Relaxed structures: Pm-3m SrTl(100) on P-31m BaSb2O6(10-11)

10 cells of SrTl(100) on 4 of BaSb2O6(10-11), with [010] along [2-1-1-3]; the film is strained by +0.0% and −3.7% in the plane and +2.0% along its normal. The learned potential PET-MAD placed the film on the substrate, for up to three pairs of terminations. DFT then relaxed up to 6 Å on each side of the interface, with the rest of the substrate held and the rest of the film rigid, and the same atoms of each slab alone.

The interface (24 Ba, 144 O, 48 Sb, 30 Sr and 30 Tl atoms), relaxed in r2SCAN+rVV10:
276
Lattice="2.6567 7.3711 0 -18.5969 7.3711 0 0 0 46.08" pbc="T T F"
O 0.386 1.651 6.766
O -9.038 4.401 6.803
O -3.724 4.401 6.803
O -12.898 9.022 6.766
O -7.584 9.022 6.766
O -2.271 9.022 6.766
O -17.008 11.772 6.803
O -11.695 11.772 6.803
Sb -5.271 3.341 7.478
Sb 0.043 3.341 7.478
O -11.619 5.062 7.51
O -6.306 5.062 7.51
O -0.993 5.062 7.51
Sb -13.241 10.712 7.478
Sb -7.927 10.712 7.478
O -14.276 12.433 7.51
Ba -16.062 7.717 7.798
Ba -10.749 7.717 7.798
Ba -5.435 7.717 7.798
Ba -0.122 7.717 7.798
O -1.682 2.744 8.313
O -14.966 10.115 8.313
O -9.652 10.115 8.313
O -4.339 10.115 8.313
Sb -7.975 4.484 8.464
Sb -2.661 4.484 8.464
Sb -15.945 11.855 8.464
Sb -10.631 11.855 8.464
O -13.892 6.346 8.917
O -8.579 6.346 8.917
O -3.265 6.346 8.917
O 2.048 6.346 8.917
O -4.256 3.458 9.149
O 1.058 3.458 9.149
O -12.226 10.829 9.149
O -6.913 10.829 9.149
O -16.946 7.466 10.313
O -11.632 7.466 10.313
O -6.319 7.466 10.313
O -1.005 7.466 10.313
O -7.32 4.647 10.351
O -2.006 4.647 10.351
O -15.29 12.018 10.351
O -9.976 12.018 10.351
Sb -13.285 6.458 10.834
Sb -7.971 6.458 10.834
Sb -2.658 6.458 10.834
Sb -15.941 13.829 10.834
O -1.015 0.771 11.169
O -14.299 8.143 11.169
O -8.985 8.143 11.169
O -3.672 8.143 11.169
Ba -5.356 3.263 11.515
Ba -0.042 3.263 11.515
Ba -13.326 10.634 11.515
Ba -8.012 10.634 11.515
O -9.606 5.729 11.736
O -4.292 5.729 11.736
O 1.021 5.729 11.736
O -12.262 13.1 11.736
Sb -15.94 7.416 12.051
Sb -10.627 7.416 12.051
Sb -5.313 7.416 12.051
Sb 0 7.416 12.051
O -3.271 1.878 12.55
O -16.555 9.249 12.55
O -11.242 9.249 12.55
O -5.928 9.249 12.55
O -12.262 6.394 12.567
O -6.949 6.394 12.567
O -1.636 6.394 12.567
O -14.919 13.765 12.567
O -6.334 2.982 13.931
O -1.021 2.982 13.931
O -15.326 7.498 13.949
O -10.012 7.498 13.949
O -4.699 7.498 13.949
O 0.615 7.498 13.949
O -14.305 10.353 13.931
O -8.991 10.353 13.931
Sb -2.657 1.96 14.447
Sb -15.94 9.331 14.447
Sb -10.627 9.331 14.447
Sb -5.313 9.331 14.447
O -8.991 3.647 14.763
O -3.678 3.647 14.763
O -16.961 11.018 14.763
O -11.648 11.018 14.763
Ba -13.284 6.124 15.047
Ba -7.97 6.124 15.047
Ba -2.657 6.124 15.047
Ba -15.94 13.495 15.047
O -17.576 8.602 15.33
O -12.263 8.602 15.33
O -6.949 8.602 15.33
O -1.636 8.602 15.33
Sb -5.313 2.917 15.646
Sb 0 2.918 15.646
Sb -13.284 10.289 15.646
Sb -7.97 10.289 15.646
O -11.242 4.75 16.144
O -5.928 4.75 16.144
O -0.615 4.75 16.144
O -13.898 12.122 16.144
O -1.636 1.896 16.162
O -14.919 9.267 16.162
O -9.606 9.267 16.162
O -4.292 9.267 16.162
O -4.699 3 17.544
O 0.615 3 17.544
O -14.305 5.854 17.526
O -8.991 5.854 17.526
O -3.678 5.854 17.526
O 1.636 5.855 17.526
O -12.669 10.371 17.544
O -7.355 10.371 17.544
Sb -10.627 4.833 18.042
Sb -5.313 4.833 18.042
Sb 0 4.833 18.042
Sb -13.284 12.204 18.042
O -11.648 6.519 18.358
O -6.334 6.519 18.358
O -1.021 6.519 18.358
O -14.305 13.89 18.358
Ba -2.657 1.626 18.641
Ba -15.94 8.997 18.641
Ba -10.627 8.997 18.641
Ba -5.313 8.997 18.641
O -6.949 4.104 18.925
O -1.636 4.104 18.925
O -14.919 11.475 18.925
O -9.606 11.475 18.925
Sb -13.284 5.79 19.241
Sb -7.97 5.79 19.241
Sb -2.657 5.79 19.241
Sb -15.94 13.161 19.241
O -0.615 0.252 19.739
O -13.898 7.623 19.739
O -8.585 7.623 19.739
O -3.271 7.623 19.739
O -9.606 4.768 19.757
O -4.292 4.768 19.757
O 1.021 4.768 19.757
O -12.262 12.139 19.757
O -12.669 5.872 21.138
O -7.355 5.872 21.138
O -2.042 5.872 21.138
O -16.961 8.727 21.121
O -11.648 8.727 21.121
O -6.334 8.727 21.121
O -1.021 8.727 21.121
O -15.325 13.243 21.138
Sb 0 0.334 21.637
Sb -13.284 7.705 21.637
Sb -7.97 7.705 21.637
Sb -2.657 7.705 21.637
O -1.006 2.049 22.003
O -14.301 9.378 22.041
O -8.979 9.386 22.015
O -3.664 9.406 21.97
Ba -0.032 4.558 22.337
Ba -10.695 4.511 22.373
Ba -5.392 4.543 22.359
Ba -13.368 11.882 22.377
O -14.868 6.974 22.632
O -9.56 6.978 22.601
O -4.251 6.995 22.584
O 1.052 7.023 22.598
Sb -10.636 8.662 22.844
Sb -5.299 8.693 22.841
Sb -2.66 1.349 22.86
Sb -15.967 8.646 22.867
O -17.537 7.519 23.296
O -12.215 7.543 23.3
O -6.869 7.551 23.287
O -1.564 7.568 23.294
O -3.431 3.096 23.41
O -16.662 10.412 23.374
O -11.289 10.448 23.372
O -5.994 10.465 23.384
O -2.134 1.417 24.802
O -1.392 4.336 24.847
O -10.164 8.651 24.793
O -4.709 8.742 24.753
O -15.608 8.643 24.864
O -14.49 11.411 24.926
O -6.658 4.286 25.01
O -9.2 11.516 24.987
O 1.419 4.855 25.312
Sb -10.834 10.446 25.34
Sb -16.197 10.506 25.336
Sb -2.992 3.167 25.388
Ba -13.502 7.057 25.422
Ba -8.136 7.105 25.371
Sb -5.573 10.452 25.367
O -9.277 4.783 25.546
Ba -2.718 7.171 25.48
O -4.015 4.896 25.589
Ba 2.518 7.247 25.575
O -11.875 12.083 25.578
O -7.133 9.506 26.049
O -12.53 9.59 26.091
O -4.53 2.295 26.18
O 0.625 2.562 26.221
Sb -0.234 4.389 26.458
Sb -5.69 4.461 26.724
Sb -13.464 11.361 26.714
Sb -8.188 11.646 26.727
O -7.493 3.056 27.245
O -2.05 3.307 27.155
O -11.729 6.074 27.167
O -6.529 6.25 27.239
O -10.14 10.308 27.173
O -15.413 10.415 27.151
O -2.129 6.884 28.009
O 2.039 7.093 28.087
Sr -11.258 8.307 28.162
Sr -6.497 8.765 28.329
Sr -2.611 9.09 28.537
Sr -0.648 1.986 28.753
Sr -3.368 5.124 28.817
Sr -10.393 12.024 28.923
Sr -7.985 5.251 29.048
Sr -15.424 8.898 29.028
Sr -15.149 12.784 29.02
Sr -0.023 6.478 29.146
Tl -12.918 10.258 30.623
Tl -9.039 8.283 30.788
Tl -14.868 6.201 30.954
Tl -7.826 11.438 31.015
Tl -5.575 6.849 31.075
Tl -17.158 11.028 31.075
Tl -3.042 1.879 31.167
Tl -7.088 2.812 31.192
Tl -17.996 7.634 31.414
Tl -1.718 4.805 31.482
Sr -11.85 7.091 32.646
Sr -2.94 7.72 32.97
Sr -10.525 10.749 33.025
Sr -4.557 4.159 33.075
Sr -8.189 5.61 33.058
Sr 0.682 6.338 33.142
Sr -15.401 8.663 33.145
Sr -14.284 12.219 33.119
Sr -6.802 9.188 33.249
Sr -0.651 2.547 33.428
Tl -3.196 1.517 35.203
Tl -6.915 2.991 35.203
Tl -10.634 4.465 35.203
Tl -1.867 5.202 35.203
Tl -14.354 5.939 35.203
Tl -5.587 6.676 35.203
Tl -18.073 7.413 35.203
Tl -9.306 8.151 35.203
Tl -13.025 9.625 35.203
Tl -16.745 11.099 35.203
Sr -0.669 2.622 37.191
Sr -4.389 4.096 37.191
Sr -8.108 5.57 37.191
Sr 0.659 6.307 37.191
Sr -11.828 7.044 37.191
Sr -3.06 7.781 37.191
Sr -15.547 8.518 37.191
Sr -6.78 9.256 37.191
Sr -10.499 10.73 37.191
Sr -14.219 12.204 37.191
Tl -3.187 1.513 39.214
Tl -6.906 2.987 39.214
Tl -10.626 4.461 39.214
Tl -1.859 5.198 39.214
Tl -14.345 5.936 39.214
Tl -5.578 6.673 39.214
Tl -18.065 7.41 39.214
Tl -9.297 8.147 39.214
Tl -13.017 9.621 39.214
Tl -16.736 11.095 39.214

The strained slab of Pm-3m SrTl(100) alone (30 Sr and 30 Tl atoms), relaxed in r2SCAN+rVV10:
60
Lattice="2.6567 7.3711 0 -18.5969 7.3711 0 0 0 24" pbc="T T F"
Sr -0.682 2.548 6.891
Sr -4.402 4.023 6.894
Sr -8.121 5.497 6.895
Sr 0.647 6.232 6.901
Sr -11.839 6.97 6.902
Sr -3.07 7.707 6.893
Sr -15.554 8.443 6.889
Sr -6.79 9.181 6.89
Sr -10.513 10.656 6.888
Sr -14.235 12.133 6.893
Tl -3.205 1.445 8.757
Tl -6.925 2.915 8.756
Tl -10.645 4.386 8.754
Tl -1.879 5.126 8.758
Tl -14.367 5.862 8.756
Tl -5.596 6.604 8.755
Tl -18.08 7.345 8.756
Tl -9.313 8.08 8.755
Tl -13.037 9.556 8.756
Tl -16.754 11.018 8.756
Sr -0.682 2.548 10.96
Sr -4.403 4.022 10.959
Sr -8.122 5.496 10.958
Sr 0.648 6.233 10.957
Sr -11.84 6.97 10.958
Sr -3.072 7.707 10.959
Sr -15.558 8.443 10.959
Sr -6.791 9.181 10.96
Sr -10.511 10.655 10.959
Sr -14.233 12.13 10.96
Tl -3.206 1.442 13.096
Tl -6.925 2.916 13.096
Tl -10.645 4.39 13.096
Tl -1.878 5.128 13.096
Tl -14.364 5.865 13.096
Tl -5.597 6.602 13.096
Tl -18.084 7.339 13.096
Tl -9.316 8.076 13.096
Tl -13.036 9.55 13.096
Tl -16.755 11.024 13.096
Sr -0.68 2.547 15.084
Sr -4.399 4.021 15.084
Sr -8.118 5.495 15.084
Sr 0.649 6.233 15.084
Sr -11.838 6.97 15.084
Sr -3.071 7.707 15.084
Sr -15.557 8.444 15.084
Sr -6.79 9.181 15.084
Sr -10.509 10.655 15.084
Sr -14.229 12.129 15.084
Tl -3.197 1.438 17.107
Tl -6.917 2.913 17.107
Tl -10.636 4.387 17.107
Tl -1.869 5.124 17.107
Tl -14.355 5.861 17.107
Tl -5.588 6.598 17.107
Tl -18.075 7.335 17.107
Tl -9.308 8.072 17.107
Tl -13.027 9.546 17.107
Tl -16.747 11.021 17.107

The interface (24 Ba, 144 O, 48 Sb, 30 Sr and 30 Tl atoms), relaxed in r2SCAN+rVV10:
276
Lattice="2.6567 7.3711 0 -18.5969 7.3711 0 0 0 46.08" pbc="T T F"
O 0.386 1.651 6.878
O -9.038 4.401 6.915
O -3.724 4.401 6.915
O -12.898 9.022 6.878
O -7.584 9.022 6.878
O -2.271 9.022 6.878
O -17.008 11.772 6.915
O -11.695 11.772 6.915
Sb -5.271 3.341 7.59
Sb 0.043 3.341 7.59
O -11.619 5.062 7.623
O -6.306 5.062 7.623
O -0.993 5.062 7.623
Sb -13.241 10.712 7.59
Sb -7.927 10.712 7.59
O -14.276 12.433 7.623
Ba -16.062 7.717 7.911
Ba -10.749 7.717 7.911
Ba -5.435 7.717 7.911
Ba -0.122 7.717 7.911
O -1.682 2.744 8.425
O -14.966 10.115 8.425
O -9.652 10.115 8.425
O -4.339 10.115 8.425
Sb -7.975 4.484 8.576
Sb -2.661 4.484 8.576
Sb -15.945 11.855 8.576
Sb -10.631 11.855 8.576
O -13.892 6.346 9.03
O -8.579 6.346 9.03
O -3.265 6.346 9.03
O 2.048 6.346 9.03
O -4.256 3.458 9.262
O 1.058 3.458 9.262
O -12.226 10.829 9.262
O -6.913 10.829 9.262
O -16.946 7.466 10.426
O -11.632 7.466 10.426
O -6.319 7.466 10.426
O -1.005 7.466 10.426
O -7.32 4.647 10.463
O -2.006 4.647 10.463
O -15.29 12.018 10.463
O -9.976 12.018 10.463
Sb -13.285 6.458 10.947
Sb -7.971 6.458 10.947
Sb -2.658 6.458 10.947
Sb -15.941 13.829 10.947
O -1.015 0.771 11.282
O -14.299 8.143 11.282
O -8.985 8.143 11.282
O -3.672 8.143 11.282
Ba -5.356 3.263 11.627
Ba -0.042 3.263 11.627
Ba -13.326 10.634 11.627
Ba -8.012 10.634 11.627
O -9.606 5.729 11.848
O -4.292 5.729 11.848
O 1.021 5.729 11.848
O -12.262 13.1 11.848
Sb -15.94 7.416 12.163
Sb -10.627 7.416 12.163
Sb -5.313 7.416 12.163
Sb 0 7.416 12.163
O -3.271 1.878 12.662
O -12.262 6.394 12.68
O -6.949 6.394 12.68
O -1.636 6.394 12.68
O -16.555 9.249 12.662
O -11.242 9.249 12.662
O -5.928 9.249 12.662
O -14.919 13.765 12.68
O -6.334 2.982 14.044
O -1.021 2.982 14.044
O -14.305 10.353 14.044
O -8.991 10.353 14.044
O -15.326 7.498 14.061
O -10.012 7.498 14.061
O -4.699 7.498 14.061
O 0.615 7.498 14.061
Sb -2.657 1.96 14.56
Sb -15.94 9.331 14.56
Sb -10.627 9.331 14.56
Sb -5.313 9.331 14.56
O -8.991 3.647 14.875
O -3.678 3.647 14.875
O -16.961 11.018 14.875
O -11.648 11.018 14.875
Ba -13.284 6.124 15.159
Ba -7.97 6.124 15.159
Ba -2.657 6.124 15.159
Ba -15.94 13.495 15.159
O -17.576 8.602 15.443
O -12.263 8.602 15.443
O -6.949 8.602 15.443
O -1.636 8.602 15.443
Sb -5.313 2.917 15.758
Sb 0 2.918 15.758
Sb -13.284 10.289 15.758
Sb -7.97 10.289 15.758
O -1.636 1.896 16.275
O -11.242 4.75 16.257
O -5.928 4.75 16.257
O -0.615 4.75 16.257
O -14.919 9.267 16.275
O -9.606 9.267 16.275
O -4.292 9.267 16.275
O -13.898 12.122 16.257
O -14.305 5.854 17.638
O -8.991 5.854 17.638
O -3.678 5.854 17.638
O 1.636 5.855 17.638
O -4.699 3 17.656
O 0.615 3 17.656
O -12.669 10.371 17.656
O -7.355 10.371 17.656
Sb -10.627 4.833 18.155
Sb -5.313 4.833 18.155
Sb 0 4.833 18.155
Sb -13.284 12.204 18.155
O -11.648 6.519 18.47
O -6.334 6.519 18.47
O -1.021 6.519 18.47
O -14.305 13.89 18.47
Ba -2.657 1.626 18.754
Ba -15.94 8.997 18.754
Ba -10.627 8.997 18.754
Ba -5.313 8.997 18.754
O -6.949 4.104 19.038
O -1.636 4.104 19.038
O -14.919 11.475 19.038
O -9.606 11.475 19.038
Sb -13.284 5.79 19.353
Sb -7.97 5.79 19.353
Sb -2.657 5.79 19.353
Sb -15.94 13.161 19.353
O -0.615 0.252 19.852
O -9.606 4.768 19.869
O -4.292 4.768 19.869
O 1.021 4.768 19.869
O -13.898 7.623 19.852
O -8.585 7.623 19.852
O -3.271 7.623 19.852
O -12.262 12.139 19.869
O -16.961 8.727 21.233
O -11.648 8.727 21.233
O -6.334 8.727 21.233
O -1.021 8.727 21.233
O -12.669 5.872 21.251
O -7.355 5.872 21.251
O -2.042 5.872 21.251
O -15.325 13.243 21.251
Sb 0 0.334 21.75
Sb -13.284 7.705 21.75
Sb -7.97 7.705 21.75
Sb -2.657 7.705 21.75
O -1.002 2.033 22.065
O -14.3 9.388 22.078
O -8.98 9.404 22.056
O -3.666 9.397 22.056
Ba -5.367 4.533 22.441
Ba -10.687 4.541 22.463
Ba -0.057 4.53 22.481
Ba -13.363 11.88 22.487
O -14.893 6.974 22.679
O -9.584 6.995 22.661
O -4.27 6.992 22.669
O 1.053 7.022 22.733
Sb -2.661 1.365 22.948
Sb -10.616 8.691 22.928
Sb -5.307 8.682 22.93
Sb -15.939 8.664 22.951
O -3.248 3.208 23.401
O -17.55 7.59 23.449
O -12.216 7.595 23.418
O -6.924 7.621 23.442
O -1.608 7.645 23.443
O -11.28 10.499 23.443
O -5.964 10.504 23.378
O -16.564 10.464 23.486
O -15.32 8.707 24.843
O -10.022 8.748 24.815
O -4.728 8.808 24.818
O -2.114 1.469 24.858
O -6.526 4.37 24.946
O -1.165 4.309 25.013
O -9.17 11.601 24.986
O -14.412 11.516 25.181
Sb -8.129 3.243 25.304
Sb -2.842 3.279 25.383
Sb -16.079 10.452 25.444
Sb -10.77 10.506 25.388
O -9.236 4.873 25.488
O 1.512 4.749 25.628
O -3.878 4.977 25.636
Ba -13.361 7.164 25.629
Ba -8.052 7.21 25.72
Ba 2.369 7.2 25.657
Ba -2.687 7.342 25.762
O -11.826 12.157 25.808
O -4.54 2.505 26.009
O -12.397 9.637 26.104
O -7.041 9.744 26.203
O -17.608 9.5 26.255
Sb -10.795 4.341 26.719
Sb -5.493 4.287 26.684
Sb -0.182 4.39 26.781
O -0.471 6.369 26.877
Sb -13.354 11.324 26.886
O -11.437 6.204 26.951
O -7.251 3.184 27.083
O -2.022 3.28 27.185
O -6.194 6.068 27.248
O -9.829 10.417 27.151
O -15.25 10.36 27.315
O -14.127 13.143 27.706
Tl -16.849 8.735 28.353
Tl -6.151 9.408 28.386
Tl -16.041 12.245 28.783
Tl -0.314 6.99 29.026
Tl -11.111 10.019 28.969
Tl -11.999 6.834 29.061
Tl -1.439 2.311 29.244
Tl -4.55 3.129 29.24
Tl -9.337 5.283 29.278
Tl -3.352 7.75 29.409
Sr -6.159 6.161 29.541
Sr -12.684 13.177 29.669
Sr -13.621 9.301 30.924
Sr -2.432 4.979 31.212
Sr 2.461 7.246 31.216
Sr -9.976 7.831 31.443
Sr -4.956 10.111 31.358
Sr -17.318 10.781 31.476
Sr -8.851 11.547 31.457
Sr -1.193 8.674 31.711
Tl -14.463 12.077 32.823
Tl -15.964 7.889 32.917
Tl -4.068 7.337 33.006
Tl -5.167 4.173 33.126
Tl -8.597 5.355 33.229
Tl -12.762 6.785 33.198
Tl -7.357 8.784 33.209
Tl -11.386 10.612 33.244
Tl -1.271 2.422 33.378
Tl 0.04 5.979 33.359
Sr 1.178 3.472 35.357
Sr -2.541 4.947 35.357
Sr -6.26 6.421 35.357
Sr 2.507 7.158 35.357
Sr -9.98 7.895 35.357
Sr -1.213 8.632 35.357
Sr -13.699 9.369 35.357
Sr -4.932 10.106 35.357
Sr -8.652 11.581 35.357
Sr -12.371 13.055 35.357
Tl -1.344 2.37 37.52
Tl -5.063 3.845 37.52
Tl -8.782 5.319 37.52
Tl -0.015 6.056 37.52
Tl -12.502 6.793 37.52
Tl -3.735 7.53 37.52
Tl -16.221 8.267 37.52
Tl -7.454 9.004 37.52
Tl -11.173 10.479 37.52
Tl -14.893 11.953 37.52
Sr 1.179 3.47 39.411
Sr -2.54 4.945 39.411
Sr -6.259 6.419 39.411
Sr 2.508 7.156 39.411
Sr -9.979 7.893 39.411
Sr -1.212 8.63 39.411
Sr -13.698 9.367 39.411
Sr -4.931 10.104 39.411
Sr -8.651 11.579 39.411
Sr -12.37 13.053 39.411

The strained slab of Pm-3m SrTl(100) alone (30 Sr and 30 Tl atoms), relaxed in r2SCAN+rVV10:
60
Lattice="2.6567 7.3711 0 -18.5969 7.3711 0 0 0 24" pbc="T T F"
Tl -0.246 2.426 6.755
Tl -11.982 10.277 6.757
Tl 0.523 5.575 6.905
Tl -12.749 7.128 6.91
Tl -5.066 4.103 7.043
Tl -7.894 5.528 6.994
Tl -4.332 7.178 6.997
Tl -7.161 8.602 7.043
Tl -15.748 8.478 7.15
Tl -15.076 11.597 7.152
Sr -1.021 8.496 8.09
Sr -8.553 11.578 8.096
Sr -2.319 4.835 8.829
Sr -9.909 7.866 8.829
Sr -4.787 10.039 8.946
Sr -12.267 12.946 8.881
Sr -15.905 14.499 8.879
Sr -13.524 9.282 9.496
Sr -17.305 10.79 9.495
Sr -6.115 6.351 9.629
Tl -1.5 2.132 10.802
Tl -4.726 3.422 10.794
Tl -8.99 5.124 10.789
Tl 0.005 6.303 10.82
Tl -12.237 6.399 10.821
Tl -3.241 7.579 10.784
Tl -7.505 9.278 10.796
Tl -10.733 10.569 10.801
Tl -14.698 12.07 11.049
Tl -16.134 8.002 11.05
Sr -2.399 4.875 13.136
Sr -6.119 6.349 13.136
Sr -9.838 7.824 13.136
Sr -1.071 8.561 13.136
Sr -13.557 9.298 13.136
Sr -4.79 10.035 13.136
Sr -17.277 10.772 13.136
Sr -8.51 11.509 13.136
Sr -12.229 12.983 13.136
Sr -15.948 14.458 13.136
Tl -1.202 2.299 15.299
Tl -4.921 3.773 15.299
Tl -8.64 5.247 15.299
Tl 0.127 5.984 15.299
Tl -12.36 6.721 15.299
Tl -3.593 7.459 15.299
Tl -16.079 8.196 15.299
Tl -7.312 8.933 15.299
Tl -11.031 10.407 15.299
Tl -14.751 11.881 15.299
Sr -2.398 4.873 17.191
Sr -6.118 6.347 17.191
Sr -9.837 7.821 17.191
Sr -1.07 8.559 17.191
Sr -13.556 9.296 17.191
Sr -4.789 10.033 17.191
Sr -17.276 10.77 17.191
Sr -8.509 11.507 17.191
Sr -12.228 12.981 17.191
Sr -15.947 14.455 17.191
